Relaxed crystal structures

Ti2TaSn (Fm-3m), relaxed in r2SCAN:
{"group": "Fm-3m", "cell": {"a": 6.582}, "sites": [["Sn", "4a", 0, 0, 0], ["Ta", "4b", 0.5, 0.5, 0.5], ["Ti", "8c", 0.25, 0.25, 0.25]]}

Ti3Ta (Fm-3m), relaxed in r2SCAN:
{"group": "Fm-3m", "cell": {"a": 6.532}, "sites": [["Ti", "4a", 0, 0, 0], ["Ta", "4b", 0.5, 0.5, 0.5], ["Ti", "8c", 0.25, 0.25, 0.25]]}
